Relaxed surfaces of Sc2GeO5 (C2/c)

Miller indices refer to the conventional cell with roughly a = 10.9 Å, b = 10.5 Å, c = 10.7 Å, beta = 93.5°. A slab's termination, or an adsorbate's site, needn't be the most stable one. Unless it was free, the lattice is the bulk crystal's, which may come from another functional.

A (20-1) slab (12 Ge, 60 O and 24 Sc atoms), relaxed in r2SCAN:
96
Lattice="10.491 0 0 5.2455 11.6733 0 0 0 24.866" pbc="T T F"
O 4.918 0.019 7.464
O 8.238 9.387 7.518
O 7.832 1.569 7.555
O 2.859 5.406 7.593
O 10.161 3.405 7.832
Sc 12.008 3.965 8.117
O 5.633 6.519 8.246
Sc 7.241 7.835 8.191
Sc 12.022 11.671 8.163
Ge 9.31 10.474 8.367
Ge 8.984 2.357 8.574
O 8.25 6.267 8.74
O 13.379 10.201 8.663
O 2.368 2.336 8.78
Ge 4.033 5.911 8.753
O 10.726 9.751 9.132
Sc 6.801 4.939 9.348
O 9.907 1.096 9.452
Sc 12.335 8.685 9.535
Sc 1.437 0.716 9.591
O 4.713 4.499 9.644
O 8.379 11.209 9.714
O 8.085 3.377 9.763
O 3.374 7.132 9.856
O 7.198 0.578 10.094
O 12.286 4.535 10.057
O 10.957 7.145 10.092
O 7.588 8.41 10.078
Sc 14.185 11.052 10.308
O 5.684 10.506 10.351
Sc 3.325 3.098 10.472
Sc 8.926 6.855 10.579
O 4.764 1.763 10.956
Ge 11.562 5.775 11.029
O 7.317 5.527 11.149
Ge 6.659 9.349 11.235
O 13.196 9.312 11.244
O 2.089 1.453 11.283
Ge 6.331 1.164 11.471
O 9.976 5.233 11.539
Sc 3.666 0.079 11.714
Sc 8.538 3.824 11.824
Sc 3.753 7.546 11.911
O 5.711 8.124 12.064
O 12.531 6.373 12.341
O 10.952 11.408 12.329
O 7.619 10.254 12.379
O 13.865 11.566 12.408
O 7.117 2.358 12.458
O 10.03 2.516 12.537
O 2.872 3.67 12.487
O 8.451 7.551 12.525
O 4.78 5.8 12.802
Sc 6.738 6.378 12.955
Sc 12.444 10.1 13.042
Sc 1.58 2.172 13.152
O 11.006 8.691 13.327
Ge 9.406 1.087 13.395
O 3.156 0.797 13.583
Ge 3.832 4.575 13.631
O 7.786 4.612 13.622
O 13.665 8.397 13.717
Ge 9.42 8.148 13.837
O 0.482 0.488 13.91
Sc 12.056 7.068 14.287
Sc 7.166 10.826 14.394
O 4.807 3.418 14.515
Sc 6.797 2.871 14.558
O 8.539 1.673 14.772
O 2.903 5.514 14.788
O 10.025 6.778 14.774
O 8.696 9.389 14.809
O 7.117 6.792 15.01
O 12.897 10.547 15.103
O 2.111 2.715 15.152
O 5.778 9.425 15.222
Sc 3.808 1.534 15.275
Sc 8.647 5.239 15.331
O 5.83 1.155 15.414
Sc 14.18 8.985 15.518
O 10.256 4.173 15.734
O 12.732 7.657 16.126
Ge 6.458 8.012 16.113
O 8.123 11.588 16.086
O 7.602 3.723 16.203
Ge 11.998 11.567 16.292
Ge 11.672 3.45 16.499
O 4.858 7.405 16.62
Sc 8.96 2.253 16.703
Sc 3.25 6.088 16.675
Sc 8.974 9.959 16.749
O 10.821 10.519 17.034
O 7.904 0.682 17.311
O 2.253 4.537 17.348
O 7.632 8.518 17.273
O 10.819 2.232 17.402

A (20-1) slab with F added as an adsorbate (1 F, 12 Ge, 60 O and 24 Sc atoms, net moment 1 μB), relaxed in r2SCAN with the first 64 atoms held:
97
Lattice="10.491 0 0 5.2455 11.6733 0 0 0 24.866" pbc="T T F"
O 4.918 0.019 6.214
O 7.832 1.569 6.305
O 2.859 5.406 6.343
O 8.238 9.387 6.268
O 10.161 3.405 6.582
Sc 12.008 3.965 6.867
Sc 7.241 7.835 6.941
Sc 12.022 11.671 6.913
O 5.633 6.519 6.996
Ge 9.31 10.474 7.117
Ge 8.984 2.357 7.324
O 13.379 10.201 7.413
O 2.368 2.336 7.53
Ge 4.033 5.911 7.503
O 8.25 6.267 7.49
O 10.726 9.751 7.882
Sc 6.801 4.939 8.098
O 9.907 1.096 8.202
Sc 1.437 0.716 8.341
Sc 12.335 8.685 8.285
O 4.713 4.499 8.394
O 8.085 3.377 8.513
O 8.379 11.209 8.464
O 3.374 7.132 8.606
O 7.198 0.578 8.844
O 12.286 4.535 8.807
O 10.957 7.145 8.842
O 7.588 8.41 8.828
O 5.684 10.506 9.101
Sc 14.185 11.052 9.058
Sc 3.325 3.098 9.222
Sc 8.926 6.855 9.329
O 4.764 1.763 9.706
Ge 11.562 5.775 9.779
O 7.317 5.527 9.899
O 2.089 1.453 10.033
Ge 6.659 9.349 9.985
O 13.196 9.312 9.994
Ge 6.331 1.164 10.221
O 9.976 5.233 10.289
Sc 3.666 0.079 10.464
Sc 8.538 3.824 10.574
Sc 3.753 7.546 10.661
O 5.711 8.124 10.814
O 12.531 6.373 11.091
O 7.619 10.254 11.129
O 10.952 11.408 11.079
O 7.117 2.358 11.208
O 2.872 3.67 11.237
O 13.865 11.566 11.158
O 10.03 2.516 11.287
O 8.451 7.551 11.275
O 4.78 5.8 11.552
Sc 6.738 6.378 11.705
Sc 12.444 10.1 11.792
Sc 1.58 2.172 11.902
Ge 9.406 1.087 12.145
O 11.006 8.691 12.077
O 3.156 0.797 12.333
Ge 3.832 4.575 12.381
O 7.786 4.612 12.372
O 13.665 8.397 12.467
Ge 9.42 8.148 12.587
O 0.482 0.488 12.66
Sc 12.093 7.103 13.042
Sc 7.158 10.767 13.112
Sc 6.792 2.803 13.301
O 4.831 3.413 13.253
O 2.908 5.509 13.544
O 10.042 6.8 13.527
O 8.585 1.617 13.598
O 8.709 9.392 13.563
O 5.846 9.265 13.749
O 7.147 6.725 13.761
O 12.801 10.55 13.846
O 2.082 2.721 13.878
Sc 3.753 1.524 14.037
Sc 8.716 5.276 14.036
O 5.777 1.136 14.134
Sc 14.224 9.033 14.33
O 10.279 4.25 14.476
Ge 6.445 7.958 14.813
O 8.036 11.581 14.827
O 12.745 7.671 14.893
O 7.369 3.944 14.964
Ge 11.866 11.518 15.041
Ge 11.615 3.432 15.235
O 4.85 7.378 15.336
Sc 9.453 0.931 15.387
Sc 3.221 6.081 15.436
Sc 8.873 9.947 15.515
F 14.994 10.627 15.506
O 10.714 10.488 15.814
O 7.572 8.492 16.005
O 7.685 0.691 16.122
O 10.869 2.087 16.059
O 2.215 4.497 16.089

A (20-1) slab with F added as an adsorbate (1 F, 12 Ge, 60 O and 24 Sc atoms, net moment 1 μB), relaxed in r2SCAN with the first 64 atoms held:
97
Lattice="10.491 0 0 5.2455 11.6733 0 0 0 24.866" pbc="T T F"
O 4.918 0.019 6.214
O 7.832 1.569 6.305
O 2.859 5.406 6.343
O 8.238 9.387 6.268
O 10.161 3.405 6.582
Sc 12.008 3.965 6.867
Sc 7.241 7.835 6.941
Sc 12.022 11.671 6.913
O 5.633 6.519 6.996
Ge 9.31 10.474 7.117
Ge 8.984 2.357 7.324
O 13.379 10.201 7.413
O 2.368 2.336 7.53
Ge 4.033 5.911 7.503
O 8.25 6.267 7.49
O 10.726 9.751 7.882
Sc 6.801 4.939 8.098
O 9.907 1.096 8.202
Sc 1.437 0.716 8.341
Sc 12.335 8.685 8.285
O 4.713 4.499 8.394
O 8.085 3.377 8.513
O 8.379 11.209 8.464
O 3.374 7.132 8.606
O 7.198 0.578 8.844
O 12.286 4.535 8.807
O 10.957 7.145 8.842
O 7.588 8.41 8.828
O 5.684 10.506 9.101
Sc 14.185 11.052 9.058
Sc 3.325 3.098 9.222
Sc 8.926 6.855 9.329
O 4.764 1.763 9.706
Ge 11.562 5.775 9.779
O 7.317 5.527 9.899
O 2.089 1.453 10.033
Ge 6.659 9.349 9.985
O 13.196 9.312 9.994
Ge 6.331 1.164 10.221
O 9.976 5.233 10.289
Sc 3.666 0.079 10.464
Sc 8.538 3.824 10.574
Sc 3.753 7.546 10.661
O 5.711 8.124 10.814
O 12.531 6.373 11.091
O 7.619 10.254 11.129
O 10.952 11.408 11.079
O 7.117 2.358 11.208
O 2.872 3.67 11.237
O 13.865 11.566 11.158
O 10.03 2.516 11.287
O 8.451 7.551 11.275
O 4.78 5.8 11.552
Sc 6.738 6.378 11.705
Sc 12.444 10.1 11.792
Sc 1.58 2.172 11.902
Ge 9.406 1.087 12.145
O 11.006 8.691 12.077
O 3.156 0.797 12.333
Ge 3.832 4.575 12.381
O 7.786 4.612 12.372
O 13.665 8.397 12.467
Ge 9.42 8.148 12.587
O 0.482 0.488 12.66
O 4.817 3.308 13.096
Sc 12.099 7.07 13.089
Sc 7.178 10.827 13.137
Sc 6.781 2.875 13.272
O 8.531 1.659 13.529
O 10.004 6.758 13.532
O 2.87 5.443 13.551
O 8.711 9.395 13.56
O 7.084 6.82 13.771
O 12.869 10.555 13.839
O 2.127 2.726 13.932
O 5.82 9.466 13.938
Sc 3.839 1.544 14.013
Sc 8.54 5.33 14.091
O 5.854 1.172 14.22
Sc 14.171 8.981 14.295
O 10.321 4.308 14.436
O 8.136 11.609 14.841
O 7.702 3.71 14.949
O 12.814 7.635 14.853
Ge 6.447 8.07 14.887
Ge 11.967 11.512 15.046
Ge 11.775 3.602 15.209
F 5.024 4.857 15.403
Sc 8.816 2.148 15.477
Sc 3.492 5.98 15.452
O 4.848 7.631 15.464
Sc 8.963 9.962 15.502
O 10.813 10.474 15.808
O 10.69 2.489 16.037
O 7.668 8.514 16.025
O 7.882 0.57 16.112
O 2.189 4.642 16.202

A (20-1) slab with F added as an adsorbate (1 F, 12 Ge, 60 O and 24 Sc atoms, net moment 1 μB), relaxed in r2SCAN with the first 64 atoms held:
97
Lattice="10.491 0 0 5.2455 11.6733 0 0 0 24.866" pbc="T T F"
O 4.918 0.019 6.214
O 7.832 1.569 6.305
O 2.859 5.406 6.343
O 8.238 9.387 6.268
O 10.161 3.405 6.582
Sc 12.008 3.965 6.867
Sc 7.241 7.835 6.941
Sc 12.022 11.671 6.913
O 5.633 6.519 6.996
Ge 9.31 10.474 7.117
Ge 8.984 2.357 7.324
O 13.379 10.201 7.413
O 2.368 2.336 7.53
Ge 4.033 5.911 7.503
O 8.25 6.267 7.49
O 10.726 9.751 7.882
Sc 6.801 4.939 8.098
O 9.907 1.096 8.202
Sc 1.437 0.716 8.341
Sc 12.335 8.685 8.285
O 4.713 4.499 8.394
O 8.085 3.377 8.513
O 8.379 11.209 8.464
O 3.374 7.132 8.606
O 7.198 0.578 8.844
O 12.286 4.535 8.807
O 10.957 7.145 8.842
O 7.588 8.41 8.828
O 5.684 10.506 9.101
Sc 14.185 11.052 9.058
Sc 3.325 3.098 9.222
Sc 8.926 6.855 9.329
O 4.764 1.763 9.706
Ge 11.562 5.775 9.779
O 7.317 5.527 9.899
O 2.089 1.453 10.033
Ge 6.659 9.349 9.985
O 13.196 9.312 9.994
Ge 6.331 1.164 10.221
O 9.976 5.233 10.289
Sc 3.666 0.079 10.464
Sc 8.538 3.824 10.574
Sc 3.753 7.546 10.661
O 5.711 8.124 10.814
O 12.531 6.373 11.091
O 7.619 10.254 11.129
O 10.952 11.408 11.079
O 7.117 2.358 11.208
O 2.872 3.67 11.237
O 13.865 11.566 11.158
O 10.03 2.516 11.287
O 8.451 7.551 11.275
O 4.78 5.8 11.552
Sc 6.738 6.378 11.705
Sc 12.444 10.1 11.792
Sc 1.58 2.172 11.902
Ge 9.406 1.087 12.145
O 11.006 8.691 12.077
O 3.156 0.797 12.333
Ge 3.832 4.575 12.381
O 7.786 4.612 12.372
O 13.665 8.397 12.467
Ge 9.42 8.148 12.587
O 0.482 0.488 12.66
Sc 12.113 7.027 13.087
Sc 7.174 10.824 13.139
O 4.824 3.376 13.21
Sc 6.787 2.872 13.262
O 8.55 1.694 13.53
O 10.013 6.744 13.51
O 2.869 5.448 13.569
O 8.696 9.381 13.568
O 7.133 6.8 13.754
O 12.907 10.572 13.831
O 2.109 2.676 13.883
Sc 3.838 1.52 14.014
O 5.815 9.46 13.953
Sc 8.581 5.314 14.077
O 5.858 1.161 14.173
Sc 14.181 8.965 14.269
O 10.359 4.329 14.561
O 8.131 11.597 14.842
O 7.642 3.734 14.946
O 12.726 7.721 14.869
Ge 6.458 8.04 14.851
Ge 11.977 11.519 15.026
Ge 11.857 3.588 15.183
O 4.865 7.447 15.284
Sc 8.81 2.199 15.474
Sc 8.956 9.949 15.513
Sc 3.235 6.277 15.842
O 10.804 10.493 15.77
O 10.713 2.51 16.023
O 7.642 8.496 16.017
O 7.864 0.626 16.088
O 2.442 4.437 16.167
F 3.218 6.838 17.604
